Relaxed structures from a DFT study of the reaction Cu(iPr-amd)* → Cu(CH3CH(CH2)NC(CH3)NCH(CH3)CH3)* + H* on Al-terminated θ-CuAl2(001) precovered with 21.9 Cu per nm²

They can include metastable forms and reference structures, such as a clean host or a free molecule. Learned potentials proposed many of the starting structures, and made any amorphous part.

A slab (Al80Cu70), relaxed in rev-vdW-DF2 with the first 60 atoms held:
150
Lattice="13.5152 0 0 0 13.5152 0 0 0 27.5" pbc="T T F"
Al 2.275 0.068 6
Al 5.474 0.428 6
Al 13.447 2.275 6
Al 3.131 2.635 6
Al 7.681 2.771 6
Al 10.88 3.131 6
Al 5.338 4.978 6
Al 8.537 5.338 6
Al 13.087 5.474 6
Al 2.771 5.834 6
Al 10.744 7.681 6
Al 0.428 8.041 6
Al 4.978 8.177 6
Al 8.177 8.537 6
Al 2.635 10.384 6
Al 5.834 10.744 6
Al 10.384 10.88 6
Al 0.068 11.24 6
Al 8.041 13.087 6
Al 11.24 13.447 6
Cu 0 0 7.218
Cu 9.461 1.352 7.218
Cu 5.406 2.703 7.218
Cu 1.352 4.055 7.218
Cu 10.812 5.406 7.218
Cu 6.758 6.758 7.218
Cu 2.703 8.109 7.218
Cu 12.164 9.461 7.218
Cu 8.109 10.812 7.218
Cu 4.055 12.164 7.218
Al 3.987 0.924 8.435
Al 7.186 1.284 8.435
Al 11.736 1.419 8.435
Al 1.419 1.779 8.435
Al 9.393 3.627 8.435
Al 12.591 3.987 8.435
Al 3.627 4.122 8.435
Al 6.826 4.482 8.435
Al 1.284 6.33 8.435
Al 4.482 6.69 8.435
Al 9.033 6.826 8.435
Al 12.232 7.186 8.435
Al 6.69 9.033 8.435
Al 9.889 9.393 8.435
Al 0.924 9.529 8.435
Al 4.122 9.889 8.435
Al 12.096 11.736 8.435
Al 1.779 12.096 8.435
Al 6.33 12.232 8.435
Al 9.529 12.591 8.435
Cu 0 0 9.653
Cu 9.461 1.352 9.653
Cu 5.406 2.703 9.653
Cu 1.352 4.055 9.653
Cu 10.812 5.406 9.653
Cu 6.758 6.758 9.653
Cu 2.703 8.109 9.653
Cu 12.164 9.461 9.653
Cu 8.109 10.812 9.653
Cu 4.055 12.164 9.653
Al 0.429 8.065 10.616
Al 2.27 0.049 10.653
Al 5.397 4.976 10.745
Al 8.54 5.359 10.668
Al 4.927 8.15 10.739
Al 5.529 0.429 10.845
Al 13.434 2.273 10.839
Al 13.053 5.401 10.795
Al 2.735 5.861 10.752
Al 2.6 10.41 10.833
Al 5.835 10.843 10.798
Al 10.387 10.765 10.799
Al 0.08 11.228 10.842
Al 11.286 13.461 10.753
Al 3.158 2.655 10.882
Al 7.702 2.768 10.869
Al 10.861 3.122 10.881
Al 10.759 7.67 10.917
Al 8.063 8.595 10.944
Al 8.104 13.067 10.925
Cu 1.364 4 12.146
Cu 2.519 8.102 12.14
Cu 0.118 0.019 12.17
Cu 9.453 1.333 12.214
Cu 5.409 2.715 12.181
Cu 10.811 5.355 12.23
Cu 6.699 6.706 12.218
Cu 12.266 9.329 12.183
Cu 8.112 10.854 12.243
Cu 3.98 12.263 12.185
Cu 3.86 4.732 12.604
Cu 5.946 9.209 12.622
Cu 10.22 12.347 12.627
Cu 13.492 6.994 12.659
Cu 2.611 0.937 12.835
Cu 8.282 4.617 12.927
Al 9.045 7.06 13.018
Al 3.578 10.018 13.356
Al 12.565 11.543 13.362
Al 11.532 0.786 13.536
Al 4.612 7.237 13.539
Al 4.947 0.67 13.586
Al 0.568 2.073 13.583
Al 7.44 2.131 13.567
Al 12.838 4.651 13.59
Al 2.008 6.024 13.56
Al 10.182 9.995 13.571
Al 6.102 11.593 13.565
Al 10.285 3.257 13.722
Al 0.795 9.228 13.735
Al 1.785 12.22 13.689
Al 5.943 4.67 13.85
Al 11.573 7.512 13.942
Al 8.463 13.095 14.02
Al 3.248 2.929 14.129
Al 7.667 9.231 14.235
Cu 9.973 5.565 14.891
Cu 7.435 6.506 14.943
Cu 2.752 7.95 15.086
Cu 5.127 9.497 15.143
Cu 4.223 12.001 15.105
Cu 10.938 12.107 15.124
Cu 12.395 2.6 15.214
Cu 3.654 5.383 15.178
Cu 0.302 6.599 15.169
Cu 13.184 0.168 15.29
Cu 7.948 3.985 15.297
Cu 1.209 4.19 15.297
Cu 9.552 8.028 15.306
Cu 6.41 13.47 15.394
Cu 5.866 2.431 15.547
Cu 2.358 10.38 15.487
Cu 11.618 9.706 15.615
Cu 0.059 11.251 15.562
Cu 3.917 0.885 15.823
Cu 1.602 1.777 15.824
Cu 10.656 0.9 15.912
Cu 8.297 1.614 15.89
Cu 12.168 4.924 15.968
Cu 5.199 7.181 15.955
Cu 9.212 10.37 15.975
Cu 6.855 11.105 15.961
Cu 1.978 12.853 16.03
Cu 0.398 8.829 16.119
Cu 10.178 3.343 16.162
Cu 5.774 4.795 16.281
Cu 11.778 7.338 16.332
Cu 7.199 8.61 16.433
Cu 8.779 12.745 16.368
Cu 3.632 3.285 16.451
